Relaxed surfaces of Nd2SiO5 (C2/c)

Miller indices refer to the conventional cell with roughly a = 14.9 Å, b = 7.0 Å, c = 10.8 Å, beta = 122.2°. A slab's termination, or an adsorbate's site, needn't be the most stable one. Unless it was free, the lattice is the bulk crystal's, which may come from another functional.

A (20-1) slab (16 Nd, 40 O and 8 Si atoms), relaxed in r2SCAN:
64
Lattice="6.8933 0 0 3.4467 9.3266 0 0 0 30.1449" pbc="T T F"
O 6.702 1.203 8.173
O 3.846 6.226 8.676
O 8.51 7.996 9.005
Nd 8.578 5.625 9.057
O 7.137 3.67 9.255
Nd 3.851 8.512 9.274
Si 6.354 2.206 9.361
O 6.119 9.234 9.488
O 4.82 2.563 9.851
Si 7.278 8.237 10.045
Nd 2.417 2.179 10.195
O 6.776 6.669 10.171
Nd 5.037 5.116 10.269
O 7.044 1.408 10.667
O 2.74 4.488 10.69
O 4.208 7.28 11.347
O 7.853 8.811 11.451
O 2.887 2.084 12.332
Nd 5.282 1.52 12.402
O 5.1 4.15 12.54
Si 4.125 7.678 12.906
O 7.494 5.35 13.006
Nd 2.735 4.35 13.087
O 10.234 9.093 13.187
O 7.048 2.778 13.521
Si 6.401 4.276 13.548
Nd 7.944 7.646 13.577
O 3.275 6.553 13.745
O 5.544 7.866 13.708
Nd 1.781 1.075 14.183
O 4.166 0.554 14.303
O 5.909 4.709 15.029
O 2.462 3.186 15.116
O 7.613 7.341 15.842
Nd 5.228 6.82 15.962
O 2.097 0.029 16.437
O 6.722 1.342 16.4
Nd 4.497 0.249 16.568
Si 2.954 3.619 16.597
O 3.602 5.117 16.624
O 3.34 8.128 16.958
O 4.048 2.545 17.139
Nd 6.181 3.545 17.058
Si 0.679 0.217 17.238
O 1.653 3.745 17.605
Nd 8.729 6.375 17.743
O 6.334 5.811 17.813
O 7.853 8.411 18.694
O 0.761 0.615 18.798
O 6.187 3.407 19.455
O 3.597 6.487 19.478
Nd 1.59 2.779 19.876
Nd 5.863 5.716 19.95
O 3.329 1.226 19.974
Si 7.278 8.985 20.099
O 8.266 5.332 20.294
O 6.119 7.988 20.657
Si 2.907 5.689 20.784
O 3.69 4.225 20.89
Nd 3.851 8.709 20.871
Nd 5.132 2.269 21.088
O 8.51 9.225 21.14
O 7.293 1.669 21.469
O 3.255 6.692 21.972

A (10-1) slab (16 Nd, 40 O and 8 Si atoms), relaxed in r2SCAN with the first 28 atoms held:
64
Lattice="6.8933 0 0 0 12.8769 0 0 0 25.2502" pbc="T T F"
O 1.47 1.993 10.576
O 1.977 8.432 10.576
Nd 5.979 2.305 10.653
Nd 4.361 8.744 10.653
Si 2.832 2.646 11.216
Si 0.615 9.084 11.216
O 6.246 0.056 11.356
O 4.094 6.495 11.356
Nd 1.736 6.146 11.82
Nd 1.711 12.584 11.82
O 3.561 1.358 11.929
O 6.779 7.797 11.929
O 2.508 3.869 12.215
O 0.939 10.307 12.215
O 5.955 2.57 13.035
O 4.385 9.008 13.035
O 0.114 5.08 13.321
O 3.333 11.519 13.321
Nd 5.182 0.293 13.43
Nd 5.158 6.731 13.43
O 2.799 6.382 13.894
O 0.648 12.821 13.894
Si 6.279 3.793 14.034
Si 4.061 10.231 14.034
Nd 2.532 4.133 14.597
Nd 0.914 10.571 14.597
O 4.917 4.445 14.674
O 5.423 10.884 14.674
O 1.279 3.693 7.898
O 2.168 10.131 7.898
O 6.872 6.185 8.058
O 3.468 12.624 8.058
Nd 1.716 1.501 8.318
Nd 1.731 7.939 8.318
O 6.427 1.157 8.666
O 3.913 7.596 8.666
Si 0.754 4.937 8.772
Si 2.693 11.375 8.772
Nd 4.482 5.508 9.331
Nd 5.858 11.946 9.331
O 2.061 5.67 9.48
O 1.385 12.108 9.48
O 3.813 3.146 9.994
O 6.608 4.489 9.987
O 6.527 9.585 9.994
O 3.732 10.928 9.987
O 3.161 1.949 15.263
O 0.367 3.292 15.256
O 0.286 8.388 15.263
O 3.08 9.731 15.256
O 5.508 0.769 15.77
O 4.832 7.207 15.77
Nd 1.035 0.931 15.919
Nd 2.412 7.369 15.919
Si 4.2 1.502 16.479
Si 6.14 7.94 16.479
O 2.98 5.281 16.585
O 0.466 11.72 16.585
Nd 5.163 4.938 16.932
Nd 5.177 11.376 16.932
O 3.425 0.253 17.192
O 0.022 6.692 17.192
O 4.726 2.746 17.352
O 5.614 9.184 17.352

A (001) slab (16 Nd, 40 O and 8 Si atoms), relaxed in r2SCAN:
64
Lattice="6.8933 0 0 -3.4467 7.3971 0 0 0 33.1746" pbc="T T F"
Nd 1.403 2.623 8.132
O -0.265 4.361 8.077
O 3.629 2.657 8.258
O -0.16 1.053 8.889
O 0.334 6.875 8.921
Nd 4.387 4.654 9.046
O 2 4.686 9.242
Si 0.483 5.326 9.19
Nd 4.307 1.322 10.141
Si 0.543 0.717 10.326
O 1.845 1.752 10.308
O -2.485 6.575 10.51
O -0.147 4.845 10.633
O 4.114 3.624 11.005
O -0.507 1.212 11.461
Nd 1.77 3.769 11.708
O 3.742 0.348 12.406
Nd -1.728 5.292 12.395
O 2.818 5.393 12.948
Nd 5.899 0.229 13.548
O 0.141 4.07 13.5
O 2.521 2.435 13.567
Si 2.818 0.852 13.66
O -2.01 7.364 13.723
Si -0.61 3.672 14.905
O -1.973 4.584 14.868
O 3.602 0.411 15.049
Nd 2.529 4.322 15.047
O -0.925 2.101 15.071
O 2.803 6.535 15.665
O 0.351 4.222 16.111
Nd -1.74 6.641 16.222
Nd 5.187 0.756 16.952
O 3.096 3.175 17.064
O 0.644 0.862 17.509
Nd 0.918 3.075 18.127
O 4.371 5.296 18.103
O -0.156 6.986 18.125
O 5.42 2.814 18.307
Si 4.056 3.725 18.27
O 5.456 0.033 19.452
Si 0.629 6.546 19.514
O 0.926 4.962 19.608
Nd -2.452 7.168 19.627
O 3.305 3.328 19.674
O 0.628 2.004 20.227
Nd 5.175 2.105 20.779
O -0.295 7.049 20.769
Nd 1.677 3.628 21.467
O 3.954 6.185 21.713
O -0.667 3.773 22.17
O 3.594 2.552 22.542
O 5.931 0.822 22.664
Si 2.903 6.68 22.848
O 1.602 5.645 22.867
Nd -0.861 6.075 23.033
O 1.447 2.711 23.933
Si 2.963 2.071 23.985
Nd -0.94 2.743 24.128
O 3.113 0.522 24.254
O 3.607 6.344 24.286
O -0.182 4.74 24.916
Nd 2.044 4.774 25.043
O 3.711 3.036 25.097

A (11-1) slab (16 Nd, 40 O and 8 Si atoms), relaxed in r2SCAN with the first 22 atoms held:
64
Lattice="8.1607 0 0 -0.0217 9.9431 0 0 0 26.7575" pbc="T T F"
Nd 7.879 1.77 11.506
Nd 3.798 6.75 11.485
O 5.739 8.041 11.73
Si 4.802 3.77 12.093
O 3.914 2.403 12.24
O 0.714 6.273 12.232
Nd 4.673 0.116 12.337
O 6.362 3.47 12.369
O 4.137 4.891 13.094
Nd 7.646 8.174 13.066
O 6.805 0.434 13.227
O 0.761 2.321 13.531
Nd 8.059 4.525 13.692
O 3.407 7.808 13.664
Nd 2.893 2.64 14.42
O 1.182 9.229 14.389
O 3.652 0.353 14.518
O 6.83 6.426 14.525
Si 2.742 8.928 14.664
O 1.805 4.658 15.028
Nd 7.847 0.986 15.252
Nd 3.745 5.948 15.272
O 3.496 4.784 7.87
O 6.215 0.146 8.043
Nd 2.912 6.935 8.152
O 4.566 2.311 8.698
Nd 5.714 4.577 8.749
O 1.284 8.6 8.783
Si 5.921 1.437 8.961
O 7.045 2.639 9.092
O 4.871 6.968 9.124
Nd 2.643 3.26 9.507
Nd 6.726 8.417 9.544
O 7.55 5.958 9.798
O 1.704 1.16 10.007
O 2.077 5.902 9.989
Si 1.627 9.469 10.125
O 5.927 0.733 10.472
O 4.49 4.445 10.637
Si 0.651 5.551 10.746
O 2.983 8.889 10.839
O 0.805 3.952 11.05
O 0.288 9.246 11.087
O 7.256 3.453 15.67
O 6.739 8.747 15.708
O 4.561 3.809 15.918
Si 6.893 7.148 16.012
O 3.054 8.254 16.121
O 1.639 2.022 16.285
Si 5.917 3.23 16.633
O 5.861 1.595 16.75
O 5.467 6.796 16.768
O -0.006 6.741 16.959
Nd 0.818 4.282 17.214
Nd 4.901 9.439 17.25
O 2.673 5.73 17.634
O 0.521 0.117 17.665
Si 1.645 1.318 17.797
O 6.26 4.098 17.974
Nd 1.83 8.121 18.009
O 3 0.445 18.06
Nd 4.632 5.763 18.606
O 1.351 2.609 18.714
O 4.048 7.915 18.888
